Relaxed structures from a DFT study of SiCl2 adsorbed on Si-terminated NbSi2(10-12)

They can include metastable forms and reference structures, such as a clean host or a free molecule. Learned potentials proposed many of the starting structures, and made any amorphous part.

A slab (Cl2Nb27Si61), relaxed in rev-vdW-DF2 with the first 45 atoms held:
90
Lattice="14.3393 0 0 -4.658 10.7008 0 0 0 25" pbc="T T F"
Si 10.837 1.617 6
Si 6.56 2.243 6.037
Si -0.275 5.184 6
Si 9.787 5.81 6.037
Si 2.952 8.751 6
Si -1.325 9.377 6.037
Si 13.782 0.504 6.487
Si 2.67 4.071 6.487
Si 5.897 7.638 6.487
Nb 8.364 0.541 6.881
Si 4.105 1.081 6.863
Nb 11.592 4.108 6.881
Si 7.332 4.648 6.863
Nb 0.479 7.674 6.881
Si 10.559 8.215 6.863
Nb 0.284 2.986 7.313
Nb 3.511 6.553 7.313
Nb 6.738 10.12 7.313
Nb 1.702 0.082 7.744
Nb 4.929 3.648 7.744
Nb 8.156 7.215 7.744
Si 9.119 3.031 7.763
Si -1.993 6.598 7.763
Si 1.234 10.165 7.763
Si 12.238 1.901 8.138
Si 1.126 5.468 8.138
Si 4.353 9.035 8.138
Si 6.803 2.023 8.588
Si 2.526 2.649 8.626
Si 10.03 5.59 8.588
Si 5.753 6.216 8.626
Si -1.082 9.157 8.588
Si 8.981 9.783 8.626
Si 9.748 0.911 9.076
Si -1.364 4.478 9.076
Si 1.863 8.045 9.076
Nb 4.331 0.947 9.47
Si 0.071 1.487 9.451
Nb 7.558 4.514 9.47
Si 3.298 5.054 9.451
Nb 10.785 8.081 9.47
Si 6.525 8.621 9.451
Nb 10.589 3.393 9.901
Nb -0.523 6.96 9.901
Nb 2.704 10.526 9.901
Nb 12.004 0.499 10.311
Si 5.087 3.426 10.322
Nb 0.894 4.056 10.313
Si 8.294 6.988 10.317
Nb 4.119 7.628 10.303
Si -2.794 10.557 10.32
Si 8.214 2.309 10.71
Si 11.447 5.853 10.749
Si 0.335 9.446 10.707
Si 12.832 3.076 11.181
Si 5.954 6 11.243
Si 1.728 6.63 11.169
Si 9.174 9.563 11.218
Si 4.95 10.197 11.178
Si 2.73 2.432 11.25
Si 5.701 1.333 11.713
Si 8.941 4.909 11.704
Si -2.175 8.455 11.724
Nb 0.313 1.389 12.036
Nb 3.541 4.948 12.035
Nb 6.759 8.513 12.029
Si 10.493 1.862 12.201
Si -0.638 5.452 12.206
Si 2.587 9.026 12.203
Nb 3.357 0.205 12.413
Nb 6.584 3.784 12.421
Nb 9.801 7.358 12.436
Nb 0.111 8.036 12.85
Nb 7.959 0.858 12.853
Nb 11.19 4.437 12.94
Si 4.39 7.346 12.941
Si 12.299 0.182 12.955
Si 1.176 3.801 12.952
Si 4.182 2.641 13.22
Si 7.422 6.218 13.231
Si -3.713 9.81 13.174
Si 8.891 3.196 13.491
Si 12.841 2.578 13.558
Si 1.723 6.183 13.564
Si -2.069 6.881 13.627
Si 4.9 9.704 13.574
Si 1.038 10.424 13.597
Si 10.201 6.934 14.882
Cl 10.564 4.905 15.607
Cl 9.946 7.973 16.659

A slab (Cl2Nb27Si61), relaxed in rev-vdW-DF2 with the first 45 atoms held:
90
Lattice="14.3393 0 0 -4.658 10.7008 0 0 0 25" pbc="T T F"
Si 10.837 1.617 6
Si 6.56 2.243 6.037
Si -0.275 5.184 6
Si 9.787 5.81 6.037
Si 2.952 8.751 6
Si -1.325 9.377 6.037
Si 13.782 0.504 6.487
Si 2.67 4.071 6.487
Si 5.897 7.638 6.487
Nb 8.364 0.541 6.881
Si 4.105 1.081 6.863
Nb 11.592 4.108 6.881
Si 7.332 4.648 6.863
Nb 0.479 7.674 6.881
Si 10.559 8.215 6.863
Nb 0.284 2.986 7.313
Nb 3.511 6.553 7.313
Nb 6.738 10.12 7.313
Nb 1.702 0.082 7.744
Nb 4.929 3.648 7.744
Nb 8.156 7.215 7.744
Si 9.119 3.031 7.763
Si -1.993 6.598 7.763
Si 1.234 10.165 7.763
Si 12.238 1.901 8.138
Si 1.126 5.468 8.138
Si 4.353 9.035 8.138
Si 6.803 2.023 8.588
Si 2.526 2.649 8.626
Si 10.03 5.59 8.588
Si 5.753 6.216 8.626
Si -1.082 9.157 8.588
Si 8.981 9.783 8.626
Si 9.748 0.911 9.076
Si -1.364 4.478 9.076
Si 1.863 8.045 9.076
Nb 4.331 0.947 9.47
Si 0.071 1.487 9.451
Nb 7.558 4.514 9.47
Si 3.298 5.054 9.451
Nb 10.785 8.081 9.47
Si 6.525 8.621 9.451
Nb 10.589 3.393 9.901
Nb -0.523 6.96 9.901
Nb 2.704 10.526 9.901
Nb 12.009 0.497 10.315
Si 5.079 3.422 10.319
Nb 0.894 4.062 10.308
Si 8.314 6.994 10.321
Nb 4.119 7.629 10.312
Si -2.796 10.565 10.322
Si 8.213 2.289 10.705
Si 11.448 5.888 10.707
Si 0.332 9.439 10.711
Si 12.845 3.065 11.143
Si 5.948 5.999 11.234
Si 1.724 6.636 11.181
Si 4.949 10.202 11.185
Si 2.726 2.434 11.261
Si 9.177 9.571 11.263
Si 5.705 1.329 11.715
Si 8.954 4.888 11.71
Si -2.173 8.471 11.7
Nb 0.31 1.378 12.039
Nb 3.54 4.953 12.037
Nb 6.762 8.519 12.036
Si 10.446 1.903 12.211
Si -0.65 5.471 12.199
Si 2.575 9.026 12.213
Nb 3.36 0.208 12.408
Nb 6.579 3.781 12.401
Nb 9.813 7.345 12.402
Nb 7.963 0.874 12.865
Si 1.157 3.806 12.939
Nb 11.227 4.464 12.885
Nb 0.074 8.013 12.869
Si 12.235 0.215 12.96
Si 4.388 7.349 12.952
Si 4.203 2.643 13.211
Si 7.399 6.224 13.185
Si -3.678 9.766 13.209
Si 12.812 2.564 13.508
Si 8.829 3.25 13.597
Si 1.706 6.175 13.582
Si -2.19 6.884 13.608
Si 4.894 9.703 13.581
Si 1.028 10.421 13.597
Si 10.47 4.266 15.288
Cl 9.495 5.671 16.47
Cl 10.812 2.679 16.594

A slab (Cl2Nb27Si61), relaxed in rev-vdW-DF2 with the first 45 atoms held:
90
Lattice="14.3393 0 0 -4.658 10.7008 0 0 0 25" pbc="T T F"
Si 10.837 1.617 6
Si 6.56 2.243 6.037
Si -0.275 5.184 6
Si 9.787 5.81 6.037
Si 2.952 8.751 6
Si -1.325 9.377 6.037
Si 13.782 0.504 6.487
Si 2.67 4.071 6.487
Si 5.897 7.638 6.487
Nb 8.364 0.541 6.881
Si 4.105 1.081 6.863
Nb 11.592 4.108 6.881
Si 7.332 4.648 6.863
Nb 0.479 7.674 6.881
Si 10.559 8.215 6.863
Nb 0.284 2.986 7.313
Nb 3.511 6.553 7.313
Nb 6.738 10.12 7.313
Nb 1.702 0.082 7.744
Nb 4.929 3.648 7.744
Nb 8.156 7.215 7.744
Si 9.119 3.031 7.763
Si -1.993 6.598 7.763
Si 1.234 10.165 7.763
Si 12.238 1.901 8.138
Si 1.126 5.468 8.138
Si 4.353 9.035 8.138
Si 6.803 2.023 8.588
Si 2.526 2.649 8.626
Si 10.03 5.59 8.588
Si 5.753 6.216 8.626
Si -1.082 9.157 8.588
Si 8.981 9.783 8.626
Si 9.748 0.911 9.076
Si -1.364 4.478 9.076
Si 1.863 8.045 9.076
Nb 4.331 0.947 9.47
Si 0.071 1.487 9.451
Nb 7.558 4.514 9.47
Si 3.298 5.054 9.451
Nb 10.785 8.081 9.47
Si 6.525 8.621 9.451
Nb 10.589 3.393 9.901
Nb -0.523 6.96 9.901
Nb 2.704 10.526 9.901
Nb 12.006 0.489 10.306
Si 5.077 3.428 10.334
Nb 0.892 4.061 10.31
Si 8.318 7.004 10.32
Nb 4.127 7.623 10.302
Si -2.802 10.562 10.324
Si 8.23 2.3 10.711
Si 11.444 5.868 10.713
Si 0.335 9.436 10.71
Si 2.724 2.427 11.239
Si 12.834 3.068 11.18
Si 1.716 6.636 11.179
Si 4.944 10.198 11.178
Si 5.966 5.986 11.284
Si 9.181 9.566 11.258
Si 5.708 1.323 11.703
Si -2.176 8.467 11.709
Si 8.898 4.902 11.765
Nb 0.31 1.387 12.037
Nb 3.524 4.957 12.032
Nb 6.753 8.527 12.038
Si 10.492 1.877 12.187
Si -0.646 5.463 12.216
Si 2.569 9.028 12.201
Nb 3.361 0.209 12.415
Nb 9.821 7.339 12.411
Nb 6.587 3.742 12.456
Si 12.282 0.226 12.946
Nb 7.966 0.874 12.867
Si 1.161 3.802 12.95
Nb 11.185 4.45 12.868
Si 4.358 7.367 12.935
Nb 0.08 8.024 12.866
Si 4.177 2.64 13.217
Si -3.687 9.772 13.214
Si 7.427 6.324 13.264
Si 12.816 2.609 13.579
Si 8.972 3.214 13.587
Si 1.708 6.181 13.58
Si -2.188 6.859 13.593
Si 4.917 9.727 13.581
Si 1.041 10.422 13.604
Si 6.502 4.663 14.865
Cl 4.87 5.456 15.916
Cl 7.904 4.456 16.409

A slab (Cl2Nb27Si61), relaxed in rev-vdW-DF2 with the first 45 atoms held:
90
Lattice="14.3393 0 0 -4.658 10.7008 0 0 0 25" pbc="T T F"
Si 10.837 1.617 6
Si 6.56 2.243 6.037
Si -0.275 5.184 6
Si 9.787 5.81 6.037
Si 2.952 8.751 6
Si -1.325 9.377 6.037
Si 13.782 0.504 6.487
Si 2.67 4.071 6.487
Si 5.897 7.638 6.487
Nb 8.364 0.541 6.881
Si 4.105 1.081 6.863
Nb 11.592 4.108 6.881
Si 7.332 4.648 6.863
Nb 0.479 7.674 6.881
Si 10.559 8.215 6.863
Nb 0.284 2.986 7.313
Nb 3.511 6.553 7.313
Nb 6.738 10.12 7.313
Nb 1.702 0.082 7.744
Nb 4.929 3.648 7.744
Nb 8.156 7.215 7.744
Si 9.119 3.031 7.763
Si -1.993 6.598 7.763
Si 1.234 10.165 7.763
Si 12.238 1.901 8.138
Si 1.126 5.468 8.138
Si 4.353 9.035 8.138
Si 6.803 2.023 8.588
Si 2.526 2.649 8.626
Si 10.03 5.59 8.588
Si 5.753 6.216 8.626
Si -1.082 9.157 8.588
Si 8.981 9.783 8.626
Si 9.748 0.911 9.076
Si -1.364 4.478 9.076
Si 1.863 8.045 9.076
Nb 4.331 0.947 9.47
Si 0.071 1.487 9.451
Nb 7.558 4.514 9.47
Si 3.298 5.054 9.451
Nb 10.785 8.081 9.47
Si 6.525 8.621 9.451
Nb 10.589 3.393 9.901
Nb -0.523 6.96 9.901
Nb 2.704 10.526 9.901
Nb 11.997 0.496 10.302
Si 5.086 3.425 10.319
Nb 0.898 4.06 10.319
Si 8.307 6.984 10.321
Nb 4.124 7.625 10.308
Si -2.777 10.567 10.34
Si 8.217 2.315 10.709
Si 11.44 5.872 10.712
Si 0.321 9.453 10.723
Si 1.743 6.621 11.146
Si 12.831 3.067 11.183
Si 9.154 9.544 11.183
Si 4.953 10.189 11.161
Si 2.725 2.413 11.253
Si 5.954 6 11.263
Si 5.702 1.332 11.706
Si 8.932 4.893 11.713
Si -2.188 8.484 11.721
Nb 0.288 1.376 12.031
Nb 3.544 4.944 12.034
Nb 6.761 8.511 12.036
Si 10.46 1.897 12.204
Si -0.649 5.436 12.202
Si 2.556 9.03 12.187
Nb 6.583 3.769 12.408
Nb 9.804 7.344 12.412
Nb 3.338 0.211 12.501
Nb 7.976 0.885 12.847
Si 12.265 0.215 12.934
Nb 11.187 4.435 12.866
Si 4.366 7.383 12.944
Nb 0.089 7.986 12.857
Si 1.16 3.74 12.966
Si 4.195 2.672 13.2
Si 7.431 6.2 13.214
Si -3.842 9.79 13.166
Si 1.676 6.09 13.526
Si -2.219 6.819 13.54
Si 12.776 2.572 13.582
Si 8.916 3.296 13.603
Si 4.976 9.771 13.558
Si 1.121 10.466 13.643
Si -0.282 9.018 15.088
Cl -1.793 10.532 15.344
Cl 0.299 8.645 17.041

A slab (Cl2Nb27Si61), relaxed in rev-vdW-DF2 with the first 45 atoms held:
90
Lattice="14.3393 0 0 -4.658 10.7008 0 0 0 25" pbc="T T F"
Si 10.837 1.617 6
Si 6.56 2.243 6.037
Si -0.275 5.184 6
Si 9.787 5.81 6.037
Si 2.952 8.751 6
Si -1.325 9.377 6.037
Si 13.782 0.504 6.487
Si 2.67 4.071 6.487
Si 5.897 7.638 6.487
Nb 8.364 0.541 6.881
Si 4.105 1.081 6.863
Nb 11.592 4.108 6.881
Si 7.332 4.648 6.863
Nb 0.479 7.674 6.881
Si 10.559 8.215 6.863
Nb 0.284 2.986 7.313
Nb 3.511 6.553 7.313
Nb 6.738 10.12 7.313
Nb 1.702 0.082 7.744
Nb 4.929 3.648 7.744
Nb 8.156 7.215 7.744
Si 9.119 3.031 7.763
Si -1.993 6.598 7.763
Si 1.234 10.165 7.763
Si 12.238 1.901 8.138
Si 1.126 5.468 8.138
Si 4.353 9.035 8.138
Si 6.803 2.023 8.588
Si 2.526 2.649 8.626
Si 10.03 5.59 8.588
Si 5.753 6.216 8.626
Si -1.082 9.157 8.588
Si 8.981 9.783 8.626
Si 9.748 0.911 9.076
Si -1.364 4.478 9.076
Si 1.863 8.045 9.076
Nb 4.331 0.947 9.47
Si 0.071 1.487 9.451
Nb 7.558 4.514 9.47
Si 3.298 5.054 9.451
Nb 10.785 8.081 9.47
Si 6.525 8.621 9.451
Nb 10.589 3.393 9.901
Nb -0.523 6.96 9.901
Nb 2.704 10.526 9.901
Nb 11.999 0.496 10.306
Si 5.093 3.44 10.31
Nb 0.901 4.059 10.311
Si 8.312 6.988 10.318
Nb 4.122 7.616 10.296
Si -2.792 10.557 10.33
Si 8.225 2.299 10.703
Si 11.448 5.871 10.707
Si 0.322 9.432 10.713
Si 12.833 3.071 11.179
Si 5.954 6 11.246
Si 1.717 6.63 11.174
Si 9.152 9.54 11.198
Si 4.954 10.194 11.169
Si 2.715 2.419 11.313
Si 5.686 1.319 11.733
Si 8.952 4.895 11.703
Si -2.184 8.459 11.721
Nb 0.291 1.375 12.029
Nb 3.537 4.97 12.023
Nb 6.76 8.511 12.038
Si 10.463 1.895 12.207
Si -0.666 5.456 12.208
Si 2.617 9.015 12.2
Nb 6.616 3.773 12.373
Nb 9.814 7.327 12.399
Nb 3.309 0.184 12.469
Nb 7.975 0.891 12.85
Nb 0.083 8.006 12.849
Si 12.266 0.225 12.943
Nb 11.197 4.452 12.861
Si 4.394 7.353 12.94
Si 1.124 3.793 12.951
Si 4.314 2.79 13.227
Si 7.436 6.204 13.194
Si -3.809 9.76 13.163
Si 12.784 2.581 13.578
Si 8.924 3.285 13.594
Si 1.702 6.17 13.577
Si -2.178 6.854 13.611
Si 4.945 9.751 13.563
Si 1.036 10.368 13.599
Si 4.734 1.325 14.976
Cl 2.78 0.464 15.31
Cl 5.438 1.874 16.848
